Relaxed structures from a DFT study of these cases:
- bis(ethylcyclopentadienyl)ruthenium adsorbed on a full inhibitor layer of 1,3-dimethylimidazol-2-ylidene (bound by IMe → C5H7N2* + ½ H2; 3.4 per nm²) on bare TiN(100)
- the reaction Ru(EtCp)2 → C14H17Ru* + H* (by C-H scission, on the surface's metal atoms; Ru(EtCp)2 = bis(ethylcyclopentadienyl)ruthenium) at a full inhibitor layer of 1,3-dimethylimidazol-2-ylidene (bound by IMe → C5H7N2* + ½ H2; 3.4 per nm²) on bare TiN(100)
- bis(ethylcyclopentadienyl)ruthenium adsorbed on a full inhibitor layer of 1,3-dimethylimidazol-2-ylidene (bound by IMe → C5H7N2* + ½ H2; 3.4 per nm²), less one molecule per cell, on bare TiN(100)
- the reaction Ru(EtCp)2 → C14H17Ru* + H* (by C-H scission, on the surface's metal atoms; Ru(EtCp)2 = bis(ethylcyclopentadienyl)ruthenium) at a full inhibitor layer of 1,3-dimethylimidazol-2-ylidene (bound by IMe → C5H7N2* + ½ H2; 3.4 per nm²), less one molecule per cell, on bare TiN(100)

They can include metastable forms and reference structures, such as a clean host or a free molecule. Learned potentials proposed many of the starting structures, and made any amorphous part.

A slab (C39H53N90RuTi80), relaxed in r2SCAN+rVV10 with the first 80 atoms held:
263
Lattice="13.3585 0 0 0 13.3585 0 0 0 30" pbc="T T F"
N 0 0 6
N 6.679 0 6
Ti 4.676 0.668 6
Ti 11.355 0.668 6
N 2.672 1.336 6
N 9.351 1.336 6
Ti 0.668 2.004 6
Ti 7.347 2.004 6
N 5.343 2.672 6
N 12.023 2.672 6
Ti 3.34 3.34 6
Ti 10.019 3.34 6
N 1.336 4.008 6
N 8.015 4.008 6
Ti 6.011 4.676 6
Ti 12.691 4.676 6
N 4.008 5.343 6
N 10.687 5.343 6
Ti 2.004 6.011 6
Ti 8.683 6.011 6
N 0 6.679 6
N 6.679 6.679 6
Ti 4.676 7.347 6
Ti 11.355 7.347 6
N 2.672 8.015 6
N 9.351 8.015 6
Ti 0.668 8.683 6
Ti 7.347 8.683 6
N 5.343 9.351 6
N 12.023 9.351 6
Ti 3.34 10.019 6
Ti 10.019 10.019 6
N 1.336 10.687 6
N 8.015 10.687 6
Ti 6.011 11.355 6
Ti 12.691 11.355 6
N 4.008 12.023 6
N 10.687 12.023 6
Ti 2.004 12.691 6
Ti 8.683 12.691 6
Ti 0 0 8.112
Ti 6.679 0 8.112
N 4.676 0.668 8.112
N 11.355 0.668 8.112
Ti 2.672 1.336 8.112
Ti 9.351 1.336 8.112
N 0.668 2.004 8.112
N 7.347 2.004 8.112
Ti 5.343 2.672 8.112
Ti 12.023 2.672 8.112
N 3.34 3.34 8.112
N 10.019 3.34 8.112
Ti 1.336 4.008 8.112
Ti 8.015 4.008 8.112
N 6.011 4.676 8.112
N 12.691 4.676 8.112
Ti 4.008 5.343 8.112
Ti 10.687 5.343 8.112
N 2.004 6.011 8.112
N 8.683 6.011 8.112
Ti 0 6.679 8.112
Ti 6.679 6.679 8.112
N 4.676 7.347 8.112
N 11.355 7.347 8.112
Ti 2.672 8.015 8.112
Ti 9.351 8.015 8.112
N 0.668 8.683 8.112
N 7.347 8.683 8.112
Ti 5.343 9.351 8.112
Ti 12.023 9.351 8.112
N 3.34 10.019 8.112
N 10.019 10.019 8.112
Ti 1.336 10.687 8.112
Ti 8.015 10.687 8.112
N 6.011 11.355 8.112
N 12.691 11.355 8.112
Ti 4.008 12.023 8.112
Ti 10.687 12.023 8.112
N 2.004 12.691 8.112
N 8.683 12.691 8.112
N 6.685 0.002 10.246
Ti 4.693 0.653 10.236
Ti 11.376 0.652 10.25
N 2.67 1.334 10.241
N 9.349 1.335 10.234
Ti 7.306 1.99 10.23
N 5.338 2.662 10.245
N 12.026 2.672 10.249
Ti 10.059 3.331 10.23
Ti 3.376 3.359 10.236
N 1.341 3.997 10.223
N 8.018 4 10.239
Ti 5.984 4.656 10.223
Ti 12.698 4.688 10.237
N 3.997 5.343 10.233
N 10.688 5.345 10.244
Ti 1.985 6.007 10.246
Ti 8.68 6.016 10.215
N 0.004 6.682 10.249
N 6.678 6.681 10.235
Ti 4.663 7.311 10.227
Ti 11.384 7.337 10.23
N 2.672 8.017 10.237
N 9.361 8.022 10.235
Ti 0.67 8.68 10.241
Ti 7.361 8.714 10.222
N 5.34 9.352 10.235
N 12.023 9.358 10.241
Ti 10.011 10.049 10.239
Ti 3.327 10.053 10.22
N 1.33 10.682 10.236
N 8.012 10.693 10.235
Ti 6.019 11.389 10.236
N 4.006 12.026 10.247
N 10.687 12.028 10.239
Ti 1.992 12.668 10.25
Ti 8.673 12.671 10.238
N 0.004 -0.001 10.259
Ti 0.627 1.992 10.252
Ti 12.703 11.379 10.25
Ti 2.676 1.316 12.211
Ti 9.353 1.353 12.209
Ti 1.343 4.013 12.219
Ti 8.014 4.014 12.215
Ti 10.68 5.349 12.235
Ti 6.686 6.681 12.214
Ti 2.668 8.002 12.223
Ti 9.346 8.018 12.219
Ti 5.345 9.34 12.208
Ti 12.027 9.348 12.23
N 3.324 3.323 12.333
N 6.035 4.68 12.339
N 12.694 4.693 12.344
N 3.355 9.985 12.307
N 6.001 11.347 12.316
N 12.683 11.342 12.343
N 8.688 12.71 12.309
Ti 6.676 0.001 12.417
N 4.666 0.661 12.373
N 11.336 0.687 12.354
N 0.686 2 12.362
N 7.359 2.019 12.37
Ti 5.336 2.688 12.427
Ti 12.035 2.688 12.392
N 10.008 3.353 12.373
Ti 4.029 5.349 12.368
N 2.001 6.012 12.374
N 8.681 6.016 12.397
N 4.684 7.356 12.369
N 11.344 7.353 12.384
N 0.665 8.678 12.35
N 7.343 8.673 12.371
N 10.024 10.007 12.378
Ti 1.361 10.7 12.366
Ti 8.009 10.681 12.37
Ti 4.011 11.994 12.43
Ti 10.677 12.034 12.401
N 2.013 12.7 12.371
Ti 13.333 13.353 12.423
Ti 13.336 6.674 12.502
H 1.144 4.572 14.341
H 1.67 2.838 14.392
H 12.476 10.587 14.475
H 9.969 1.362 14.604
C 4.174 5.158 14.597
C 1.667 10.648 14.575
C 7.794 10.885 14.589
C 4.017 11.54 14.631
C 10.654 12.213 14.608
C 6.905 13.245 14.626
H 2.192 0.328 14.701
C 5.159 2.829 14.653
C 12.205 2.879 14.677
H 2.52 7.381 14.697
C 12.991 13.186 14.705
C 13.353 6.728 14.76
H 7.975 8.076 14.757
H 4.87 10.874 14.821
H 7.659 0.634 14.905
C 1.219 3.659 14.943
H 0.426 7.718 14.933
H 9.615 8.763 14.904
H 9.773 12.788 14.907
H 4.499 2.013 14.98
H 9.281 2.971 14.969
H 4.17 8.02 14.974
H 10.501 11.219 15.047
H 5.978 0.188 15.122
H 6.135 2.639 15.119
H 12.549 8.933 15.149
H 0.759 6.065 15.176
H 11.241 7.1 15.196
N 2.831 10.906 15.223
N 7.318 11.977 15.24
H 4.215 12.445 15.22
C 9.91 2.162 15.341
N 4.644 4.068 15.261
C 12.771 9.982 15.328
N 11.819 12.795 15.283
N 13.268 3.286 15.434
C 3.373 7.393 15.378
C 8.634 8.679 15.385
N 0.825 10.207 15.548
N 11.253 2.627 15.617
N 3.844 6.037 15.588
C 12.093 6.564 15.633
N 8.07 9.997 15.587
C 1.832 0.479 15.719
H 11.799 5.51 15.656
N 0.441 0.091 15.777
H 1.861 3.911 15.787
H 1.964 1.516 16.03
H 12.222 10.316 16.204
H 9.486 1.745 16.254
H 3.029 7.804 16.326
H 8.758 8.19 16.35
H 2.412 13.196 16.38
C 4.599 4.267 16.626
C 2.711 10.614 16.57
C 7.305 11.772 16.603
C 11.906 12.821 16.661
C 12.976 3.285 16.782
C 4.097 5.511 16.837
C 1.443 10.176 16.778
C 7.781 10.522 16.828
C 11.699 2.863 16.895
C 12.303 7.081 17.039
C 13.157 13.225 16.975
H 10.774 8.698 17.244
H 3.536 10.75 17.249
H 4.931 3.512 17.316
H 6.954 12.529 17.283
H 11.074 12.528 17.279
H 0.335 3.582 17.527
H 0.747 5.953 17.726
H 3.911 6.064 17.742
C 11.615 8.171 17.667
H 0.929 9.848 17.667
H 7.926 9.965 17.737
H 11.085 2.673 17.754
H 0.287 0.017 17.923
C 0.016 6.724 17.92
H 9.694 4.401 18.075
H 8.107 6.61 18.106
C 12.272 8.503 18.894
C 10.056 4.859 18.983
Ru 11.505 6.487 19.046
C 0.009 7.598 19.051
C 8.179 6.649 19.197
H 7.122 8.537 19.323
H 8.895 8.682 19.35
H 11.848 3.625 19.559
C 9.45 5.987 19.623
H 7.333 6.059 19.573
H 12.002 9.301 19.569
C 8.045 8.083 19.687
C 11.186 4.452 19.759
H 0.712 7.587 19.87
C 10.218 6.271 20.797
H 8.024 8.129 20.777
C 11.284 5.328 20.881
H 10.023 7.062 21.505
H 12.029 5.28 21.66

A slab (C25H35N90Ti80), relaxed in r2SCAN+rVV10 with the first 80 atoms held:
230
Lattice="13.3585 0 0 0 13.3585 0 0 0 25" pbc="T T F"
N 0 0 6
N 6.679 0 6
Ti 4.676 0.668 6
Ti 11.355 0.668 6
N 2.672 1.336 6
N 9.351 1.336 6
Ti 0.668 2.004 6
Ti 7.347 2.004 6
N 5.343 2.672 6
N 12.023 2.672 6
Ti 3.34 3.34 6
Ti 10.019 3.34 6
N 1.336 4.008 6
N 8.015 4.008 6
Ti 6.011 4.676 6
Ti 12.691 4.676 6
N 4.008 5.343 6
N 10.687 5.343 6
Ti 2.004 6.011 6
Ti 8.683 6.011 6
N 0 6.679 6
N 6.679 6.679 6
Ti 4.676 7.347 6
Ti 11.355 7.347 6
N 2.672 8.015 6
N 9.351 8.015 6
Ti 0.668 8.683 6
Ti 7.347 8.683 6
N 5.343 9.351 6
N 12.023 9.351 6
Ti 3.34 10.019 6
Ti 10.019 10.019 6
N 1.336 10.687 6
N 8.015 10.687 6
Ti 6.011 11.355 6
Ti 12.691 11.355 6
N 4.008 12.023 6
N 10.687 12.023 6
Ti 2.004 12.691 6
Ti 8.683 12.691 6
Ti 0 0 8.112
Ti 6.679 0 8.112
N 4.676 0.668 8.112
N 11.355 0.668 8.112
Ti 2.672 1.336 8.112
Ti 9.351 1.336 8.112
N 0.668 2.004 8.112
N 7.347 2.004 8.112
Ti 5.343 2.672 8.112
Ti 12.023 2.672 8.112
N 3.34 3.34 8.112
N 10.019 3.34 8.112
Ti 1.336 4.008 8.112
Ti 8.015 4.008 8.112
N 6.011 4.676 8.112
N 12.691 4.676 8.112
Ti 4.008 5.343 8.112
Ti 10.687 5.343 8.112
N 2.004 6.011 8.112
N 8.683 6.011 8.112
Ti 0 6.679 8.112
Ti 6.679 6.679 8.112
N 4.676 7.347 8.112
N 11.355 7.347 8.112
Ti 2.672 8.015 8.112
Ti 9.351 8.015 8.112
N 0.668 8.683 8.112
N 7.347 8.683 8.112
Ti 5.343 9.351 8.112
Ti 12.023 9.351 8.112
N 3.34 10.019 8.112
N 10.019 10.019 8.112
Ti 1.336 10.687 8.112
Ti 8.015 10.687 8.112
N 6.011 11.355 8.112
N 12.691 11.355 8.112
Ti 4.008 12.023 8.112
Ti 10.687 12.023 8.112
N 2.004 12.691 8.112
N 8.683 12.691 8.112
Ti 4.69 0.659 10.245
N 9.349 1.332 10.238
Ti 7.308 1.986 10.231
N 12.023 2.663 10.244
Ti 10.051 3.331 10.226
Ti 3.349 3.358 10.248
N 1.339 3.998 10.245
N 8.012 3.999 10.239
Ti 12.704 4.645 10.22
Ti 5.975 4.652 10.226
N 4.005 5.339 10.232
N 10.689 5.342 10.238
Ti 2.018 5.974 10.229
Ti 8.674 6.013 10.215
N 0.006 6.681 10.233
N 6.676 6.68 10.236
Ti 4.666 7.319 10.226
Ti 11.348 7.346 10.216
N 2.675 8.015 10.234
N 9.353 8.023 10.231
Ti 0.686 8.714 10.229
Ti 7.365 8.714 10.225
N 5.344 9.355 10.236
N 12.024 9.356 10.233
Ti 3.335 10.057 10.223
Ti 10.012 10.051 10.237
N 1.335 10.69 10.241
N 8.013 10.694 10.236
Ti 6.02 11.392 10.239
Ti 12.699 11.374 10.248
N 4.007 12.031 10.246
N 10.689 12.028 10.244
Ti 8.675 12.67 10.242
N 0.006 0.003 10.251
N 6.684 0.003 10.251
Ti 11.379 0.654 10.25
N 2.668 1.334 10.254
Ti 0.643 2.012 10.259
N 5.331 2.664 10.252
Ti 1.989 12.666 10.257
Ti 2.666 1.333 12.239
Ti 9.353 1.346 12.216
Ti 8.016 4.013 12.217
Ti 10.678 5.352 12.222
Ti 6.684 6.681 12.216
Ti 13.357 6.683 12.207
Ti 2.677 8.007 12.216
Ti 9.35 8.012 12.221
Ti 5.35 9.345 12.21
Ti 12.026 9.342 12.217
N 3.322 3.328 12.346
N 6.035 4.681 12.333
N 12.68 4.706 12.312
N 3.361 9.99 12.318
N 6.003 11.348 12.324
N 12.687 11.329 12.347
N 8.698 12.705 12.321
N 4.666 0.666 12.381
N 11.334 0.681 12.355
N 0.677 2.001 12.371
N 7.357 2.019 12.371
Ti 5.343 2.688 12.436
Ti 12.027 2.693 12.389
N 10.005 3.352 12.37
Ti 1.322 4.014 12.418
Ti 4.013 5.348 12.368
N 1.996 6.028 12.353
N 8.68 6.014 12.396
N 11.357 7.346 12.396
N 4.685 7.358 12.368
N 0.667 8.665 12.373
N 7.346 8.672 12.374
N 10.029 10.002 12.372
Ti 1.357 10.671 12.382
Ti 8.018 10.682 12.372
Ti 4.003 12.008 12.423
Ti 10.689 12.022 12.418
N 2.009 12.697 12.367
Ti 13.335 13.347 12.397
Ti 6.676 13.355 12.427
H 10.185 1.284 14.643
C 12.207 2.992 14.62
C 1.063 4.207 14.629
C 4.17 5.178 14.585
H 12.45 10.083 14.629
C 1.685 10.626 14.616
C 7.841 10.883 14.594
C 3.988 11.663 14.633
C 10.777 12.088 14.64
C 6.938 13.238 14.637
C 13.048 13.195 14.623
C 5.207 2.873 14.656
H 2.281 7.233 14.746
H 2.4 0.224 14.757
H 1.025 5.288 14.828
H 3.888 8.01 14.831
H 9.674 8.812 14.806
H 4.837 10.996 14.835
H 7.71 0.618 14.893
H 8.066 8.038 14.85
H 1.684 1.847 14.976
H 4.572 2.049 15.012
H 10.669 11.074 15.044
H 9.905 12.635 15.014
H 6.197 2.713 15.101
H 9.279 2.742 15.147
H 13.042 8.473 15.143
H 6.028 0.195 15.155
H 1.93 3.838 15.19
N 7.352 11.967 15.248
H 4.196 12.58 15.197
N 13.223 3.633 15.256
N 4.671 4.108 15.254
C 3.191 7.344 15.345
N 2.809 11.044 15.255
N 11.966 12.679 15.266
C 1.807 0.858 15.418
C 10.06 2.031 15.427
C 8.75 8.701 15.384
C 12.96 9.527 15.418
N 0.512 0.241 15.63
N 11.33 2.693 15.622
N 3.793 6.045 15.568
N 8.148 10.002 15.59
N 0.904 10.123 15.617
H 9.777 1.513 16.344
H 2.923 7.787 16.303
H 12.377 9.626 16.334
H 2.32 0.95 16.375
H 8.993 8.264 16.352
C 12.976 3.731 16.61
C 4.599 4.306 16.618
C 2.723 10.806 16.613
C 7.35 11.76 16.611
C 12.121 12.767 16.637
C 11.779 3.141 16.844
C 4.045 5.527 16.821
C 1.521 10.224 16.845
C 7.853 10.52 16.833
C 13.323 13.35 16.867
H 4.949 3.564 17.314
H 0.322 4.2 17.276
H 3.523 11.076 17.281
H 11.361 12.411 17.312
H 6.994 12.512 17.294
H 3.818 6.067 17.724
H 8.016 9.967 17.742
H 0.472 0.245 17.782
H 11.227 2.98 17.754
H 1.047 9.901 17.756
